Relaxed structures from a DFT study of F at the Σ7 (321)[-111] symmetric tilt grain boundary in bcc Mo

They can include metastable forms and reference structures, such as a clean host or a free molecule. Learned potentials proposed many of the starting structures, and made any amorphous part.

A periodic cell (FMo150), relaxed in r2SCAN with the first 20 atoms held:
151
Lattice="7.2764 6.8065 0 -6.3669 6.8065 0 0 0 25.7458" pbc="T T T"
Mo -0.894 1.156 0.536
Mo -4.533 7.961 0.536
Mo -1.804 7.962 0.536
Mo 0.925 7.962 0.536
Mo 3.654 7.962 0.536
Mo -1.869 3.673 0.943
Mo 0.859 3.672 0.943
Mo 3.588 3.673 0.943
Mo -0.05 10.479 0.943
Mo 2.678 10.479 0.943
Mo 0.036 1.312 23.963
Mo -3.602 8.119 23.963
Mo -0.873 8.119 23.963
Mo 1.855 8.119 23.963
Mo 4.584 8.119 23.963
Mo -2.767 5.698 24.999
Mo -0.039 5.698 24.999
Mo 2.69 5.698 24.999
Mo 5.419 5.698 24.999
Mo 1.78 12.504 24.999
Mo -5.472 6 2.036
Mo -2.746 6.001 2.036
Mo -0.016 6.003 2.037
Mo 2.715 6.001 2.036
Mo 5.444 6.001 2.036
Mo -0.02 1.692 2.89
Mo -3.659 8.497 2.885
Mo -0.929 8.497 2.887
Mo 1.801 8.498 2.886
Mo 4.528 8.499 2.891
Mo -3.65 4.078 3.626
Mo -0.923 4.079 3.624
Mo 1.808 4.077 3.621
Mo -1.829 10.885 3.624
Mo 0.9 10.884 3.624
Mo -4.578 6.512 4.524
Mo -1.849 6.514 4.524
Mo 0.881 6.513 4.522
Mo 3.608 6.514 4.521
Mo 6.339 6.514 4.523
Mo -0.02 8.955 5.349
Mo -1.849 2.147 5.356
Mo 0.876 2.149 5.355
Mo -2.756 8.955 5.35
Mo 2.699 8.958 5.357
Mo -2.751 4.566 6.178
Mo -0.018 4.568 6.173
Mo 2.712 4.568 6.168
Mo -0.924 11.378 6.169
Mo 1.8 11.376 6.177
Mo -0.025 0.204 7.031
Mo -3.663 7.013 7.029
Mo -0.934 7.011 7.026
Mo 1.797 7.013 7.032
Mo 4.523 7.019 7.03
Mo -0.947 2.635 7.901
Mo 1.801 2.631 7.885
Mo -1.819 9.434 7.852
Mo 0.887 9.44 7.899
Mo 3.61 9.443 7.899
Mo -4.567 5.043 8.686
Mo 3.63 5.045 8.665
Mo -1.844 5.053 8.677
Mo 0.883 5.058 8.665
Mo -0.019 11.852 8.68
Mo -5.48 7.498 9.547
Mo -2.743 7.505 9.539
Mo -0.026 7.523 9.541
Mo 5.43 7.5 9.55
Mo 2.706 7.511 9.554
Mo 2.802 3.077 10.308
Mo -0.106 3.101 10.406
Mo -2.74 3.083 10.507
Mo -0.921 9.893 10.496
Mo 1.802 9.896 10.515
Mo 1.783 5.58 11.05
Mo -3.693 5.5 11.09
Mo -0.968 5.511 11.089
Mo 4.493 5.499 11.081
Mo 0.852 12.302 11.084
F 1.444 3.213 11.96
Mo -0.94 1.092 12.138
Mo -4.521 7.844 12.145
Mo -1.821 7.948 12.122
Mo 0.919 7.933 12.122
Mo 3.659 7.933 12.12
Mo -2.747 5.666 13.419
Mo -0.021 5.703 13.429
Mo 2.704 5.691 13.428
Mo 5.425 5.668 13.414
Mo 1.79 12.467 13.409
Mo 2.764 9.949 13.821
Mo 0.032 9.956 13.825
Mo -1.788 3.152 13.854
Mo -2.621 9.96 13.942
Mo 0.934 3.186 14.09
Mo -1.807 7.62 14.94
Mo 0.92 7.625 14.941
Mo 3.642 7.615 14.922
Mo 6.375 7.604 14.937
Mo -4.536 7.616 14.951
Mo -3.631 5.125 15.779
Mo -0.911 5.134 15.802
Mo 1.828 5.125 15.804
Mo 4.559 5.119 15.791
Mo 0.917 11.925 15.786
Mo -0.902 9.538 16.549
Mo 1.82 9.543 16.524
Mo 4.543 9.541 16.522
Mo -0.009 2.732 16.562
Mo 2.748 2.725 16.573
Mo -5.437 7.099 17.434
Mo -2.712 7.103 17.44
Mo 0.018 7.104 17.435
Mo 2.749 7.105 17.429
Mo 5.474 7.103 17.425
Mo -1.807 4.661 18.269
Mo 0.926 4.662 18.273
Mo 3.658 4.662 18.272
Mo 0.018 11.467 18.264
Mo 2.745 11.465 18.262
Mo -0.906 2.24 19.082
Mo 1.826 2.24 19.09
Mo -1.805 9.046 19.092
Mo 0.921 9.048 19.082
Mo 3.643 9.045 19.078
Mo -3.628 6.602 19.94
Mo -0.897 6.603 19.94
Mo 1.831 6.604 19.94
Mo 4.56 6.603 19.939
Mo 0.92 13.408 19.937
Mo -2.717 4.175 20.805
Mo 0.011 4.174 20.81
Mo 2.741 4.174 20.809
Mo -0.895 10.981 20.807
Mo 1.833 10.981 20.804
Mo 0.914 1.765 21.584
Mo -2.723 8.571 21.586
Mo 0.007 8.571 21.584
Mo 2.734 8.572 21.582
Mo 5.462 8.571 21.581
Mo -4.548 6.1 22.445
Mo -1.82 6.101 22.446
Mo 0.91 6.102 22.447
Mo 3.639 6.101 22.446
Mo 6.368 6.101 22.445
Mo -0.917 3.725 23.416
Mo 1.813 3.725 23.416
Mo -1.825 10.532 23.417
Mo 0.902 10.531 23.416
Mo 3.63 10.531 23.416

A periodic cell (FMo150), relaxed in r2SCAN with the first 20 atoms held:
151
Lattice="7.2764 6.8065 0 -6.3669 6.8065 0 0 0 25.7458" pbc="T T T"
Mo -0.894 1.156 0.536
Mo -4.533 7.961 0.536
Mo -1.804 7.962 0.536
Mo 0.925 7.962 0.536
Mo 3.654 7.962 0.536
Mo -1.869 3.673 0.943
Mo 0.859 3.672 0.943
Mo 3.588 3.673 0.943
Mo -0.05 10.479 0.943
Mo 2.678 10.479 0.943
Mo 0.036 1.312 23.963
Mo -3.602 8.119 23.963
Mo -0.873 8.119 23.963
Mo 1.855 8.119 23.963
Mo 4.584 8.119 23.963
Mo -2.767 5.698 24.999
Mo -0.039 5.698 24.999
Mo 2.69 5.698 24.999
Mo 5.419 5.698 24.999
Mo 1.78 12.504 24.999
Mo -5.469 6.001 2.035
Mo -2.741 6.002 2.035
Mo -0.011 6.001 2.035
Mo 2.718 6.001 2.034
Mo 5.447 6 2.034
Mo -0.016 1.69 2.886
Mo -3.653 8.497 2.887
Mo -0.923 8.497 2.887
Mo 1.804 8.498 2.89
Mo 4.531 8.496 2.89
Mo -3.646 4.078 3.623
Mo -0.916 4.077 3.622
Mo 1.815 4.077 3.622
Mo -1.823 10.884 3.625
Mo 0.904 10.884 3.626
Mo -4.572 6.514 4.524
Mo -1.841 6.514 4.521
Mo 0.888 6.514 4.521
Mo 3.617 6.512 4.523
Mo 6.344 6.511 4.524
Mo 0.89 2.148 5.35
Mo -1.843 2.148 5.354
Mo -2.743 8.956 5.35
Mo -0.021 8.958 5.358
Mo 2.706 8.955 5.359
Mo -2.74 4.569 6.172
Mo -0.007 4.569 6.165
Mo 2.722 4.569 6.169
Mo -0.918 11.375 6.176
Mo 1.808 11.373 6.178
Mo -0.014 0.205 7.031
Mo -3.65 7.013 7.026
Mo -0.918 7.015 7.027
Mo 1.807 7.018 7.03
Mo 4.532 7.012 7.031
Mo -0.919 2.631 7.874
Mo 1.824 2.627 7.864
Mo -1.827 9.44 7.896
Mo 0.896 9.443 7.904
Mo 3.622 9.442 7.898
Mo 0.911 5.048 8.661
Mo 3.635 5.042 8.678
Mo -4.552 5.051 8.681
Mo -1.828 5.055 8.662
Mo -0.004 11.852 8.685
Mo -5.452 7.503 9.539
Mo -2.726 7.515 9.537
Mo -0.006 7.513 9.551
Mo 2.719 7.505 9.55
Mo 5.453 7.508 9.551
Mo 0.053 3.089 10.322
Mo -2.752 3.096 10.434
Mo 2.747 3.08 10.488
Mo -0.904 9.895 10.519
Mo 1.829 9.891 10.507
Mo -3.658 5.502 11.084
Mo 1.779 5.51 11.066
Mo 4.502 5.492 11.076
Mo -0.929 5.553 11.051
Mo 0.879 12.304 11.082
Mo -0.932 1.054 12.07
Mo -4.472 7.9 12.1
Mo -1.791 7.939 12.127
Mo 0.95 7.94 12.113
Mo 3.682 7.948 12.119
F -0.397 3.165 12.45
Mo -2.745 5.658 13.421
Mo 2.707 5.679 13.4
Mo 5.431 5.667 13.404
Mo -0.002 5.758 13.44
Mo 1.799 12.479 13.413
Mo -2.715 9.959 13.84
Mo 0.008 9.958 13.846
Mo 2.734 9.951 13.851
Mo -1.94 3.154 14.006
Mo 1.031 3.159 14.057
Mo -4.544 7.624 14.937
Mo -1.831 7.621 14.942
Mo 0.898 7.622 14.926
Mo 3.612 7.592 14.944
Mo 6.347 7.608 14.937
Mo -3.649 5.135 15.797
Mo -0.912 5.132 15.802
Mo 1.826 5.109 15.789
Mo 4.546 5.121 15.789
Mo 0.91 11.935 15.777
Mo -0.004 2.728 16.545
Mo -0.917 9.545 16.527
Mo 1.804 9.545 16.537
Mo 4.521 9.54 16.536
Mo 2.749 2.727 16.579
Mo -5.45 7.106 17.434
Mo -2.719 7.102 17.437
Mo 0.011 7.102 17.429
Mo 2.733 7.107 17.431
Mo 5.465 7.101 17.429
Mo -1.812 4.66 18.27
Mo 0.921 4.659 18.27
Mo 3.651 4.663 18.269
Mo 0.009 11.468 18.263
Mo 2.733 11.465 18.267
Mo -0.913 2.241 19.082
Mo 1.822 2.24 19.091
Mo -1.809 9.046 19.09
Mo 0.908 9.047 19.082
Mo 3.636 9.043 19.084
Mo -3.632 6.603 19.939
Mo -0.902 6.602 19.94
Mo 1.824 6.602 19.94
Mo 4.554 6.603 19.938
Mo 0.915 13.408 19.938
Mo -2.722 4.176 20.807
Mo 0.007 4.174 20.81
Mo 2.738 4.175 20.807
Mo -0.9 10.982 20.806
Mo 1.826 10.982 20.805
Mo 0.911 1.765 21.585
Mo -2.726 8.57 21.583
Mo 0.003 8.572 21.584
Mo 2.731 8.572 21.58
Mo 5.46 8.571 21.582
Mo -4.551 6.101 22.446
Mo -1.822 6.102 22.446
Mo 0.908 6.102 22.445
Mo 3.636 6.101 22.445
Mo 6.365 6.101 22.445
Mo -0.917 3.726 23.415
Mo 1.812 3.725 23.417
Mo -1.828 10.532 23.416
Mo 0.901 10.532 23.415
Mo 3.629 10.532 23.415

A periodic cell (FMo150), relaxed in r2SCAN with the first 20 atoms held:
151
Lattice="7.2764 6.8065 0 -6.3669 6.8065 0 0 0 25.7458" pbc="T T T"
Mo -0.894 1.156 0.536
Mo -4.533 7.961 0.536
Mo -1.804 7.962 0.536
Mo 0.925 7.962 0.536
Mo 3.654 7.962 0.536
Mo -1.869 3.673 0.943
Mo 0.859 3.672 0.943
Mo 3.588 3.673 0.943
Mo -0.05 10.479 0.943
Mo 2.678 10.479 0.943
Mo 0.036 1.312 23.963
Mo -3.602 8.119 23.963
Mo -0.873 8.119 23.963
Mo 1.855 8.119 23.963
Mo 4.584 8.119 23.963
Mo -2.767 5.698 24.999
Mo -0.039 5.698 24.999
Mo 2.69 5.698 24.999
Mo 5.419 5.698 24.999
Mo 1.78 12.504 24.999
Mo -5.469 5.979 2.035
Mo -2.74 5.979 2.036
Mo -0.011 5.98 2.037
Mo 2.717 5.979 2.035
Mo 5.445 5.979 2.035
Mo -0.014 1.653 2.893
Mo -3.651 8.459 2.892
Mo -0.922 8.459 2.893
Mo 1.806 8.461 2.892
Mo 4.533 8.46 2.893
Mo -3.644 4.035 3.626
Mo -0.915 4.036 3.624
Mo 1.815 4.036 3.625
Mo -1.825 10.842 3.624
Mo 0.904 10.841 3.624
Mo -4.572 6.458 4.528
Mo -1.842 6.459 4.527
Mo 0.886 6.458 4.526
Mo 3.615 6.458 4.526
Mo 6.345 6.458 4.527
Mo -1.838 2.084 5.361
Mo 0.89 2.084 5.355
Mo -2.748 8.891 5.357
Mo -0.02 8.892 5.358
Mo 2.706 8.893 5.364
Mo -2.742 4.499 6.179
Mo -0.015 4.495 6.176
Mo 2.714 4.495 6.176
Mo -0.921 11.303 6.178
Mo 1.808 11.303 6.183
Mo -0.016 0.117 7.033
Mo -3.65 6.925 7.035
Mo -0.925 6.926 7.036
Mo 1.799 6.927 7.03
Mo 4.529 6.923 7.029
Mo -0.93 2.539 7.886
Mo 1.807 2.537 7.88
Mo -1.827 9.346 7.881
Mo 0.886 9.349 7.894
Mo 3.619 9.343 7.889
Mo -4.559 4.951 8.697
Mo -1.835 4.953 8.701
Mo 0.893 4.955 8.693
Mo 3.626 4.956 8.688
Mo -0.01 11.759 8.697
Mo -5.45 7.389 9.533
Mo 2.71 7.405 9.537
Mo 5.451 7.387 9.536
Mo -2.727 7.388 9.551
Mo -0.01 7.398 9.552
Mo -0.019 2.98 10.435
Mo 2.752 2.994 10.417
Mo -2.771 2.99 10.459
Mo -0.927 9.808 10.483
Mo 1.786 9.809 10.466
Mo -0.932 5.379 11.147
Mo 1.788 5.374 11.117
Mo 4.504 5.377 11.106
Mo 0.888 12.192 11.133
Mo -3.664 5.371 11.151
Mo -0.936 1.022 12.018
Mo 3.607 7.832 12.032
Mo -4.525 7.89 12.064
Mo -1.805 7.878 12.076
Mo 0.914 7.875 12.088
Mo 1.013 3.38 12.912
Mo -1.963 3.343 13.062
Mo 5.401 5.748 13.448
Mo -2.766 5.788 13.479
Mo 2.705 5.782 13.461
Mo -0.021 5.851 13.481
Mo 1.769 12.609 13.461
Mo 2.714 10.061 13.621
Mo -2.718 10.01 13.671
Mo 0.002 10.03 13.707
F -0.385 2.947 14.508
Mo -4.518 7.732 14.936
Mo 6.318 7.692 14.943
Mo -1.823 7.751 14.931
Mo 0.945 7.756 14.928
Mo 3.67 7.793 14.879
Mo -3.64 5.212 15.807
Mo 1.824 5.204 15.79
Mo 4.544 5.193 15.781
Mo 0.907 12.008 15.777
Mo -0.914 5.27 15.863
Mo 2.734 2.82 16.549
Mo -0.91 9.628 16.505
Mo 1.822 9.63 16.502
Mo 4.529 9.634 16.565
Mo 0.047 2.817 16.662
Mo -5.438 7.179 17.427
Mo -2.715 7.193 17.441
Mo 0.018 7.181 17.423
Mo 2.746 7.169 17.407
Mo 5.469 7.178 17.402
Mo -1.813 4.737 18.28
Mo 0.933 4.736 18.279
Mo 3.658 4.73 18.26
Mo 0.015 11.537 18.255
Mo 2.735 11.546 18.26
Mo -0.903 2.302 19.089
Mo 1.835 2.302 19.102
Mo -1.804 9.109 19.077
Mo 0.921 9.113 19.067
Mo 3.641 9.11 19.069
Mo -3.632 6.66 19.942
Mo -0.897 6.661 19.938
Mo 1.833 6.665 19.931
Mo 4.555 6.661 19.931
Mo 0.915 13.467 19.929
Mo -2.72 4.215 20.8
Mo 0.015 4.218 20.808
Mo 2.745 4.217 20.805
Mo -0.897 11.024 20.795
Mo 1.83 11.02 20.796
Mo 0.909 1.802 21.586
Mo -2.721 8.608 21.585
Mo 0.005 8.609 21.581
Mo 2.729 8.608 21.581
Mo 5.454 8.609 21.582
Mo -4.549 6.124 22.439
Mo -1.819 6.126 22.441
Mo 0.911 6.125 22.442
Mo 3.641 6.126 22.438
Mo 6.368 6.124 22.437
Mo -0.92 3.739 23.411
Mo 1.811 3.739 23.41
Mo -1.828 10.546 23.408
Mo 0.899 10.544 23.407
Mo 3.628 10.545 23.408

A periodic cell (FMo149), relaxed in r2SCAN with the first 20 atoms held:
150
Lattice="7.2764 6.8065 0 -6.3669 6.8065 0 0 0 25.7458" pbc="T T T"
Mo -0.894 1.156 0.536
Mo -4.533 7.961 0.536
Mo -1.804 7.962 0.536
Mo 0.925 7.962 0.536
Mo 3.654 7.962 0.536
Mo -1.869 3.673 0.943
Mo 0.859 3.672 0.943
Mo 3.588 3.673 0.943
Mo -0.05 10.479 0.943
Mo 2.678 10.479 0.943
Mo 0.036 1.312 23.963
Mo -3.602 8.119 23.963
Mo -0.873 8.119 23.963
Mo 1.855 8.119 23.963
Mo 4.584 8.119 23.963
Mo -2.767 5.698 24.999
Mo -0.039 5.698 24.999
Mo 2.69 5.698 24.999
Mo 5.419 5.698 24.999
Mo 1.78 12.504 24.999
Mo -5.461 6.009 2.046
Mo -2.732 6.008 2.045
Mo -0.005 6.008 2.047
Mo 2.724 6.01 2.046
Mo 5.453 6.008 2.047
Mo -0.008 1.704 2.901
Mo -3.645 8.511 2.899
Mo -0.918 8.511 2.899
Mo 1.812 8.51 2.898
Mo 4.54 8.511 2.899
Mo -3.63 4.091 3.642
Mo -0.902 4.092 3.645
Mo 1.828 4.092 3.643
Mo -1.813 10.898 3.642
Mo 0.918 10.896 3.641
Mo -4.556 6.532 4.541
Mo -1.828 6.533 4.543
Mo 0.901 6.532 4.542
Mo 3.629 6.533 4.542
Mo 6.357 6.533 4.54
Mo -1.824 2.174 5.38
Mo 0.904 2.172 5.38
Mo -2.734 8.974 5.384
Mo 0 8.975 5.378
Mo 2.724 8.977 5.378
Mo -2.72 4.591 6.2
Mo 0.011 4.592 6.204
Mo 2.732 4.593 6.205
Mo -0.9 11.401 6.195
Mo 1.828 11.399 6.194
Mo 0.009 0.239 7.056
Mo -3.63 7.038 7.056
Mo -0.895 7.027 7.06
Mo 1.829 7.033 7.067
Mo 4.555 7.043 7.055
Mo -0.896 2.682 7.936
Mo 1.827 2.672 7.938
Mo -1.795 9.466 7.912
Mo 0.923 9.465 7.917
Mo 3.645 9.472 7.929
Mo -4.526 5.073 8.705
Mo -1.791 5.078 8.713
Mo 3.652 5.078 8.706
Mo 0.021 11.886 8.696
Mo 0.945 5.087 8.754
Mo 0.037 7.547 9.581
Mo 2.75 7.543 9.59
Mo -5.442 7.55 9.569
Mo -2.706 7.553 9.563
Mo 5.486 7.571 9.569
Mo 2.774 3.096 10.462
Mo -0.849 9.901 10.514
Mo 1.862 9.924 10.54
Mo -2.68 3.13 10.571
Mo 0.054 3.144 10.589
Mo 4.569 5.579 11.021
Mo -3.668 5.551 11.089
Mo -0.919 5.584 11.091
Mo 0.875 12.343 11.09
Mo 1.846 5.64 11.226
Mo -0.813 1.138 12.129
Mo -4.466 7.947 12.121
Mo -1.732 7.971 12.143
Mo 1.036 7.952 12.181
Mo 3.78 8.008 12.168
F 3.315 4.825 12.674
Mo -2.723 5.632 13.393
Mo 0.063 5.571 13.379
Mo 5.364 5.626 13.413
Mo 1.776 12.445 13.4
Mo -1.816 3.142 13.87
Mo 0.881 3.105 13.908
Mo 0.013 9.942 13.885
Mo 2.723 9.954 13.86
Mo -2.731 9.885 14.002
Mo -4.582 7.567 14.916
Mo -1.833 7.567 14.92
Mo 0.893 7.571 14.898
Mo 3.575 7.553 14.856
Mo 6.304 7.568 14.893
Mo 1.821 5.104 15.702
Mo -3.649 5.096 15.757
Mo -0.914 5.088 15.762
Mo 4.507 5.118 15.781
Mo 0.882 11.905 15.761
Mo -0.031 2.705 16.507
Mo 2.707 2.705 16.504
Mo -0.919 9.5 16.53
Mo 1.793 9.513 16.515
Mo 4.504 9.495 16.489
Mo -5.469 7.076 17.403
Mo -2.737 7.078 17.409
Mo 0.002 7.072 17.398
Mo 2.718 7.075 17.391
Mo 5.444 7.083 17.401
Mo -1.819 4.639 18.239
Mo 0.912 4.635 18.23
Mo 3.627 4.637 18.241
Mo -0.009 11.445 18.239
Mo 2.726 11.442 18.237
Mo -0.926 2.226 19.054
Mo 1.806 2.223 19.058
Mo -1.83 9.026 19.063
Mo 0.901 9.025 19.067
Mo 3.624 9.025 19.055
Mo -3.644 6.585 19.919
Mo -0.91 6.579 19.913
Mo 1.817 6.588 19.912
Mo 4.542 6.588 19.919
Mo 0.903 13.393 19.917
Mo -2.731 4.162 20.788
Mo -0.001 4.162 20.789
Mo 2.724 4.161 20.787
Mo -0.912 10.968 20.788
Mo 1.818 10.969 20.787
Mo 0.903 1.752 21.567
Mo -2.733 8.556 21.568
Mo -0.004 8.559 21.569
Mo 2.724 8.559 21.568
Mo 5.452 8.559 21.567
Mo -4.556 6.095 22.435
Mo -1.828 6.094 22.436
Mo 0.9 6.094 22.435
Mo 3.629 6.095 22.433
Mo 6.359 6.096 22.435
Mo -0.92 3.721 23.402
Mo 1.809 3.723 23.402
Mo -1.831 10.529 23.402
Mo 0.897 10.528 23.403
Mo 3.625 10.527 23.401

A periodic cell (FMo150), relaxed in r2SCAN with the first 20 atoms held:
151
Lattice="7.2764 6.8065 0 -6.3669 6.8065 0 0 0 25.7458" pbc="T T T"
Mo -0.894 1.156 0.536
Mo -4.533 7.961 0.536
Mo -1.804 7.962 0.536
Mo 0.925 7.962 0.536
Mo 3.654 7.962 0.536
Mo -1.869 3.673 0.943
Mo 0.859 3.672 0.943
Mo 3.588 3.673 0.943
Mo -0.05 10.479 0.943
Mo 2.678 10.479 0.943
Mo 0.036 1.312 23.963
Mo -3.602 8.119 23.963
Mo -0.873 8.119 23.963
Mo 1.855 8.119 23.963
Mo 4.584 8.119 23.963
Mo -2.767 5.698 24.999
Mo -0.039 5.698 24.999
Mo 2.69 5.698 24.999
Mo 5.419 5.698 24.999
Mo 1.78 12.504 24.999
Mo -5.47 5.998 2.034
Mo -2.74 5.997 2.03
Mo -0.01 5.997 2.033
Mo 2.716 5.996 2.032
Mo 5.443 5.998 2.033
Mo -0.015 1.684 2.885
Mo -3.654 8.491 2.889
Mo -0.929 8.491 2.89
Mo 1.803 8.49 2.885
Mo 4.532 8.49 2.884
Mo -3.644 4.07 3.619
Mo -0.914 4.071 3.621
Mo 1.814 4.069 3.624
Mo -1.827 10.878 3.622
Mo 0.901 10.876 3.617
Mo -4.571 6.505 4.518
Mo -1.842 6.503 4.521
Mo 0.886 6.501 4.521
Mo 3.613 6.504 4.521
Mo 6.342 6.505 4.52
Mo -1.834 2.137 5.344
Mo 2.705 8.943 5.345
Mo 0.891 2.141 5.353
Mo -2.754 8.944 5.358
Mo -0.026 8.942 5.35
Mo -2.738 4.557 6.16
Mo -0.008 4.555 6.17
Mo 2.717 4.555 6.177
Mo -0.926 11.363 6.168
Mo 1.808 11.365 6.159
Mo -0.011 0.192 7.023
Mo -3.651 7.006 7.025
Mo -0.928 6.999 7.026
Mo 1.801 6.994 7.025
Mo 4.534 6.998 7.021
Mo -0.913 2.613 7.877
Mo 1.806 2.619 7.901
Mo -1.838 9.429 7.9
Mo 0.888 9.427 7.86
Mo 3.644 9.417 7.851
Mo -4.553 5.037 8.651
Mo -1.819 5.033 8.663
Mo 0.902 5.027 8.682
Mo 3.632 5.031 8.685
Mo -0.016 11.848 8.666
Mo -5.46 7.495 9.548
Mo -2.74 7.489 9.55
Mo 2.739 7.484 9.522
Mo 5.468 7.487 9.535
Mo -0.014 7.497 9.551
Mo 1.837 9.931 10.271
Mo -2.657 3.068 10.406
Mo 0.021 3.072 10.505
Mo 2.736 3.072 10.517
Mo -0.919 9.888 10.485
Mo -3.677 5.476 11.063
Mo -0.969 5.458 11.071
Mo 1.783 5.494 11.085
Mo 4.517 5.5 11.092
Mo 0.888 12.294 11.075
Mo 0.823 7.813 12.022
Mo -0.88 1.113 12.118
Mo -4.503 7.914 12.11
Mo -1.791 7.919 12.125
Mo 3.764 7.919 12.1
F 2.154 9.447 12.323
Mo -2.762 5.651 13.399
Mo -0.036 5.669 13.406
Mo 2.7 5.702 13.417
Mo 5.437 5.674 13.427
Mo 1.799 12.513 13.443
Mo 0.923 3.154 13.81
Mo -2.715 9.969 13.838
Mo -1.783 3.165 13.856
Mo -0.086 9.969 13.974
Mo 2.788 10.045 14.239
Mo -4.555 7.631 14.923
Mo -1.844 7.6 14.932
Mo 0.888 7.63 14.927
Mo 6.361 7.637 14.941
Mo 3.638 7.622 14.965
Mo -3.633 5.137 15.818
Mo -0.907 5.129 15.79
Mo 1.816 5.138 15.774
Mo 4.539 5.149 15.793
Mo 0.892 11.966 15.821
Mo -0.005 2.748 16.534
Mo 2.713 2.749 16.52
Mo -0.932 9.553 16.519
Mo 4.579 9.543 16.605
Mo 1.81 9.552 16.577
Mo -5.446 7.12 17.434
Mo -2.718 7.123 17.431
Mo 0.007 7.116 17.427
Mo 2.732 7.114 17.441
Mo 5.465 7.119 17.446
Mo -1.803 4.675 18.275
Mo 0.92 4.669 18.265
Mo 3.642 4.667 18.266
Mo 0.002 11.476 18.276
Mo 2.737 11.481 18.285
Mo -0.897 2.249 19.101
Mo 1.818 2.252 19.082
Mo -1.826 9.052 19.08
Mo 0.899 9.056 19.093
Mo 3.639 9.056 19.1
Mo -3.632 6.613 19.944
Mo -0.904 6.61 19.942
Mo 1.823 6.608 19.941
Mo 4.551 6.611 19.943
Mo 0.915 13.419 19.944
Mo -2.72 4.181 20.812
Mo 0.01 4.182 20.808
Mo 2.736 4.181 20.806
Mo -0.906 10.991 20.812
Mo 1.824 10.988 20.817
Mo 0.914 1.771 21.587
Mo -2.727 8.578 21.58
Mo 0 8.576 21.581
Mo 2.729 8.577 21.59
Mo 5.46 8.577 21.588
Mo -4.55 6.106 22.448
Mo -1.82 6.106 22.446
Mo 0.908 6.105 22.445
Mo 3.634 6.105 22.447
Mo 6.363 6.105 22.448
Mo -0.918 3.728 23.418
Mo 1.81 3.727 23.416
Mo -1.829 10.534 23.414
Mo 0.902 10.534 23.417
Mo 3.631 10.534 23.419
